Relaxed structures from a DFT study of Al(N(CH3)2)2 adsorbed on Al/Rh-terminated RhAl(110)

They can include metastable forms and reference structures, such as a clean host or a free molecule. Learned potentials proposed many of the starting structures, and made any amorphous part.

A slab (Al33C4H12N2Rh32), relaxed in rev-vdW-DF2 with the first 32 atoms held:
83
Lattice="10.3569 0 0 -3.4523 9.7646 0 0 0 25" pbc="T T F"
Rh 0.863 1.221 6
Al 3.452 1.221 6
Rh 6.042 1.221 6
Al 8.631 1.221 6
Al 0 3.662 6
Rh 2.589 3.662 6
Al 5.178 3.662 6
Rh 7.768 3.662 6
Rh -0.863 6.103 6
Al 1.726 6.103 6
Rh 4.315 6.103 6
Al 6.905 6.103 6
Al -1.726 8.544 6
Rh 0.863 8.544 6
Al 3.452 8.544 6
Rh 6.042 8.544 6
Al 0 0 8.114
Rh 2.589 0 8.114
Al 5.178 0 8.114
Rh 7.768 0 8.114
Rh -0.863 2.441 8.114
Al 1.726 2.441 8.114
Rh 4.315 2.441 8.114
Al 6.905 2.441 8.114
Al -1.726 4.882 8.114
Rh 0.863 4.882 8.114
Al 3.452 4.882 8.114
Rh 6.042 4.882 8.114
Rh -2.589 7.324 8.114
Al 0 7.324 8.114
Rh 2.589 7.324 8.114
Al 5.179 7.324 8.114
Rh 0.858 1.22 10.18
Al 3.457 1.216 10.24
Rh 6.048 1.215 10.185
Al 8.629 1.22 10.249
Rh 2.588 3.666 10.181
Al 5.18 3.66 10.231
Rh 7.779 3.665 10.204
Rh -0.862 6.091 10.204
Rh 4.304 6.108 10.181
Al 6.906 6.102 10.248
Al -1.724 8.542 10.231
Rh 0.871 8.539 10.185
Rh 6.032 8.552 10.181
Al -0.007 3.667 10.27
Al 1.725 6.104 10.25
Al 3.453 8.543 10.253
Rh 4.331 2.441 12.236
Rh 6.011 4.885 12.229
Rh 7.755 7.351 12.229
Rh -0.858 9.749 12.236
Rh 7.774 0.007 12.262
Rh -0.835 2.462 12.307
Rh 0.851 4.846 12.31
Rh 2.584 7.314 12.263
Al 5.178 0 12.426
Al 1.756 2.419 12.363
Al 6.932 2.454 12.414
Al -0.004 7.292 12.417
Al 5.178 7.324 12.412
Al 0.004 0.028 12.46
Al 3.425 4.868 12.46
Al 8.544 4.945 12.764
Al -0.055 3.694 14.418
N -1.617 4.795 14.816
H 2.338 2.111 14.918
H 7.455 3.118 15.086
H -0.45 6.553 15.098
H 6.646 4.703 15.24
H -2.211 6.796 15.279
C 7.577 4.146 15.458
C -1.378 6.096 15.475
C 1.954 2.288 15.936
N 0.755 3.104 15.925
H 1.769 1.294 16.392
H 2.769 2.774 16.51
H 7.708 4.099 16.553
H -1.275 5.969 16.567
C 0.281 3.348 17.274
H -0.621 3.972 17.273
H 0.037 2.4 17.795
H 1.049 3.864 17.884

A slab (Al33C4H12N2Rh32), relaxed in rev-vdW-DF2 with the first 32 atoms held:
83
Lattice="10.3569 0 0 -3.4523 9.7646 0 0 0 25" pbc="T T F"
Rh 0.863 1.221 6
Al 3.452 1.221 6
Rh 6.042 1.221 6
Al 8.631 1.221 6
Al 0 3.662 6
Rh 2.589 3.662 6
Al 5.178 3.662 6
Rh 7.768 3.662 6
Rh -0.863 6.103 6
Al 1.726 6.103 6
Rh 4.315 6.103 6
Al 6.905 6.103 6
Al -1.726 8.544 6
Rh 0.863 8.544 6
Al 3.452 8.544 6
Rh 6.042 8.544 6
Al 0 0 8.114
Rh 2.589 0 8.114
Al 5.178 0 8.114
Rh 7.768 0 8.114
Rh -0.863 2.441 8.114
Al 1.726 2.441 8.114
Rh 4.315 2.441 8.114
Al 6.905 2.441 8.114
Al -1.726 4.882 8.114
Rh 0.863 4.882 8.114
Al 3.452 4.882 8.114
Rh 6.042 4.882 8.114
Rh -2.589 7.324 8.114
Al 0 7.324 8.114
Rh 2.589 7.324 8.114
Al 5.179 7.324 8.114
Rh 0.857 1.227 10.184
Rh 6.039 1.216 10.189
Al 8.638 1.231 10.224
Rh 2.582 3.665 10.185
Al 5.178 3.662 10.235
Rh 7.775 3.659 10.185
Rh -0.857 6.097 10.184
Al 1.719 6.092 10.224
Rh 4.318 6.108 10.189
Al -1.726 8.544 10.235
Rh 0.867 8.548 10.189
Rh 6.037 8.54 10.189
Al 3.457 1.217 10.255
Al 0 3.662 10.256
Al 6.9 6.106 10.255
Al 3.452 8.544 10.257
Rh 2.568 0.004 12.243
Rh 4.304 2.459 12.244
Rh 6.053 4.864 12.244
Rh -2.568 7.319 12.243
Rh 9.482 2.425 12.257
Rh 0.874 4.898 12.257
Rh 2.601 7.338 12.258
Rh 4.304 9.75 12.258
Al 1.722 2.444 12.416
Al 6.889 2.4 12.424
Al -1.722 4.88 12.416
Al 3.468 4.923 12.424
Al 0.033 7.351 12.422
Al 6.871 9.737 12.422
Al 5.085 0.064 12.789
Al 5.272 7.259 12.789
Al 3.452 8.544 14.24
N 4.906 7.523 14.939
N 1.998 9.563 14.939
H 6.593 1.573 15.18
H 3.761 5.75 15.179
H 0.727 7.877 15.17
H 6.178 9.209 15.171
H 4.855 1.751 15.548
H 5.499 5.57 15.546
H 6.947 7.64 15.538
H -0.044 9.444 15.537
C 5.723 1.072 15.631
C 4.632 6.25 15.63
C 6.01 8.22 15.625
C 0.893 8.866 15.624
H 5.935 0.899 16.702
H 4.42 6.422 16.701
H 5.78 8.361 16.696
H 1.123 8.724 16.696

A slab (Al33C4H12N2Rh32), relaxed in rev-vdW-DF2 with the first 32 atoms held:
83
Lattice="10.3569 0 0 -3.4523 9.7646 0 0 0 25" pbc="T T F"
Rh 0.863 1.221 6
Al 3.452 1.221 6
Rh 6.042 1.221 6
Al 8.631 1.221 6
Al 0 3.662 6
Rh 2.589 3.662 6
Al 5.178 3.662 6
Rh 7.768 3.662 6
Rh -0.863 6.103 6
Al 1.726 6.103 6
Rh 4.315 6.103 6
Al 6.905 6.103 6
Al -1.726 8.544 6
Rh 0.863 8.544 6
Al 3.452 8.544 6
Rh 6.042 8.544 6
Al 0 0 8.114
Rh 2.589 0 8.114
Al 5.178 0 8.114
Rh 7.768 0 8.114
Rh -0.863 2.441 8.114
Al 1.726 2.441 8.114
Rh 4.315 2.441 8.114
Al 6.905 2.441 8.114
Al -1.726 4.882 8.114
Rh 0.863 4.882 8.114
Al 3.452 4.882 8.114
Rh 6.042 4.882 8.114
Rh -2.589 7.324 8.114
Al 0 7.324 8.114
Rh 2.589 7.324 8.114
Al 5.179 7.324 8.114
Rh 0.852 1.226 10.181
Al 3.454 1.219 10.248
Rh 6.043 1.208 10.205
Rh 2.58 3.67 10.181
Al 5.181 3.66 10.231
Rh 7.775 3.657 10.185
Rh -0.857 6.097 10.185
Al 1.724 6.102 10.248
Rh 4.311 6.102 10.18
Al 6.91 6.099 10.24
Al -1.724 8.543 10.231
Rh 0.875 8.547 10.204
Rh 6.041 8.549 10.181
Al 8.63 1.221 10.251
Al 0 3.661 10.253
Al 3.446 8.549 10.27
Rh 2.559 0.003 12.23
Rh 4.303 2.468 12.229
Rh 6.047 4.867 12.236
Rh -2.573 7.323 12.236
Rh 9.489 2.431 12.263
Rh 0.869 4.889 12.262
Rh 2.617 7.344 12.306
Rh 4.304 9.728 12.311
Al 1.725 2.441 12.412
Al 6.901 2.41 12.415
Al -1.726 4.882 12.426
Al 0.028 7.337 12.416
Al 5.209 7.302 12.362
Al 3.456 4.911 12.458
Al 6.879 9.751 12.461
Al 5.092 0.061 12.765
Al 3.389 8.561 14.417
N 1.843 9.684 14.818
H 5.63 6.765 14.913
H 6.469 1.675 15.089
H 0.555 8.012 15.096
H 4.709 1.928 15.255
H -0.244 9.6 15.27
C 5.537 1.226 15.465
C 0.687 9.038 15.472
C 5.325 7.053 15.932
N 4.186 7.949 15.923
H 6.208 7.518 16.417
H 5.099 6.115 16.479
H 5.631 1.111 16.559
H 0.834 8.984 16.565
C 3.782 8.29 17.275
H 2.922 8.969 17.275
H 4.605 8.785 17.829
H 3.502 7.386 17.852

A slab (Al33C4H12N2Rh32), relaxed in rev-vdW-DF2 with the first 32 atoms held:
83
Lattice="10.3569 0 0 -3.4523 9.7646 0 0 0 25" pbc="T T F"
Rh 0.863 1.221 6
Al 3.452 1.221 6
Rh 6.042 1.221 6
Al 8.631 1.221 6
Al 0 3.662 6
Rh 2.589 3.662 6
Al 5.178 3.662 6
Rh 7.768 3.662 6
Rh -0.863 6.103 6
Al 1.726 6.103 6
Rh 4.315 6.103 6
Al 6.905 6.103 6
Al -1.726 8.544 6
Rh 0.863 8.544 6
Al 3.452 8.544 6
Rh 6.042 8.544 6
Al 0 0 8.114
Rh 2.589 0 8.114
Al 5.178 0 8.114
Rh 7.768 0 8.114
Rh -0.863 2.441 8.114
Al 1.726 2.441 8.114
Rh 4.315 2.441 8.114
Al 6.905 2.441 8.114
Al -1.726 4.882 8.114
Rh 0.863 4.882 8.114
Al 3.452 4.882 8.114
Rh 6.042 4.882 8.114
Rh -2.589 7.324 8.114
Al 0 7.324 8.114
Rh 2.589 7.324 8.114
Al 5.179 7.324 8.114
Rh 0.864 1.209 10.204
Al 3.452 1.223 10.25
Rh 6.031 1.226 10.181
Al 8.633 1.22 10.248
Al 0.002 3.66 10.231
Rh 2.597 3.657 10.185
Rh 7.759 3.67 10.181
Rh -0.868 6.102 10.181
Al 1.731 6.099 10.24
Rh 4.322 6.097 10.185
Al 6.903 6.103 10.25
Rh 0.862 8.549 10.181
Al 3.454 8.543 10.231
Rh 6.053 8.547 10.204
Al 5.179 3.661 10.253
Al -1.733 8.549 10.27
Rh 7.737 0.003 12.229
Rh 9.481 2.469 12.229
Rh 0.868 4.867 12.236
Rh 2.605 7.323 12.236
Rh 4.311 2.432 12.262
Rh 6.048 4.89 12.263
Rh -2.56 7.345 12.309
Rh -0.875 9.73 12.309
Al 1.722 2.41 12.416
Al 6.904 2.442 12.412
Al 3.452 4.882 12.426
Al 0.03 7.301 12.363
Al 5.206 7.337 12.415
Al -1.722 4.911 12.461
Al 1.699 9.751 12.459
Al 10.271 0.062 12.764
Al -1.774 8.585 14.417
N -3.34 9.68 14.816
H 0.635 7.026 14.917
H 1.273 1.678 15.096
H 5.738 7.999 15.087
H 4.924 9.582 15.244
H -0.488 1.915 15.275
C 0.347 1.218 15.473
C 5.857 9.028 15.46
C 0.253 7.206 15.935
N -0.953 8.01 15.925
H 0.08 6.214 16.399
H 1.066 7.704 16.503
H 0.449 1.094 16.566
H 5.99 8.981 16.555
C -1.419 8.265 17.275
H -2.331 8.873 17.274
H -1.643 7.32 17.81
H -0.654 8.801 17.871

A slab (Al33C4H12N2Rh32), relaxed in rev-vdW-DF2 with the first 32 atoms held:
83
Lattice="10.3569 0 0 -3.4523 9.7646 0 0 0 25" pbc="T T F"
Rh 0.863 1.221 6
Al 3.452 1.221 6
Rh 6.042 1.221 6
Al 8.631 1.221 6
Al 0 3.662 6
Rh 2.589 3.662 6
Al 5.178 3.662 6
Rh 7.768 3.662 6
Rh -0.863 6.103 6
Al 1.726 6.103 6
Rh 4.315 6.103 6
Al 6.905 6.103 6
Al -1.726 8.544 6
Rh 0.863 8.544 6
Al 3.452 8.544 6
Rh 6.042 8.544 6
Al 0 0 8.114
Rh 2.589 0 8.114
Al 5.178 0 8.114
Rh 7.768 0 8.114
Rh -0.863 2.441 8.114
Al 1.726 2.441 8.114
Rh 4.315 2.441 8.114
Al 6.905 2.441 8.114
Al -1.726 4.882 8.114
Rh 0.863 4.882 8.114
Al 3.452 4.882 8.114
Rh 6.042 4.882 8.114
Rh -2.589 7.324 8.114
Al 0 7.324 8.114
Rh 2.589 7.324 8.114
Al 5.179 7.324 8.114
Rh 0.875 1.224 10.204
Rh 6.041 1.225 10.181
Al 8.633 1.219 10.231
Rh 2.591 3.65 10.204
Al 0.002 3.661 10.248
Al 5.178 3.663 10.25
Rh 7.757 3.667 10.181
Rh -0.872 6.111 10.181
Al 1.728 6.101 10.231
Rh 4.323 6.098 10.185
Al -1.728 8.544 10.25
Rh 0.859 8.543 10.181
Al 3.458 8.54 10.24
Rh 6.048 8.538 10.185
Al 3.445 1.225 10.27
Al 6.905 6.103 10.253
Rh 7.784 0 12.236
Rh 9.464 2.444 12.229
Rh 0.851 4.91 12.229
Rh 2.595 7.308 12.236
Rh 2.618 0.022 12.309
Rh 4.304 2.406 12.309
Rh 6.037 4.873 12.262
Rh -2.582 7.331 12.262
Al 0.028 0.013 12.415
Al -1.727 4.883 12.412
Al 3.449 4.851 12.416
Al 5.178 7.324 12.426
Al 1.756 9.743 12.363
Al 6.878 2.428 12.46
Al 0.004 7.353 12.46
Al 1.64 2.503 12.764
Al 3.402 1.258 14.418
N 1.84 2.359 14.816
H 2.313 9.395 14.917
H 0.563 0.677 15.09
H 3.001 4.122 15.093
H -0.25 2.26 15.253
H 1.238 4.361 15.264
C 0.683 1.706 15.464
C 2.072 3.664 15.469
N 4.22 0.679 15.925
C 1.959 9.619 15.936
H 1.777 8.646 16.437
H 6.247 0.353 16.469
H 0.822 1.656 16.558
H 2.17 3.545 16.562
C 3.776 0.968 17.276
H 2.875 1.593 17.274
H 3.542 0.038 17.831
H 4.558 1.502 17.852
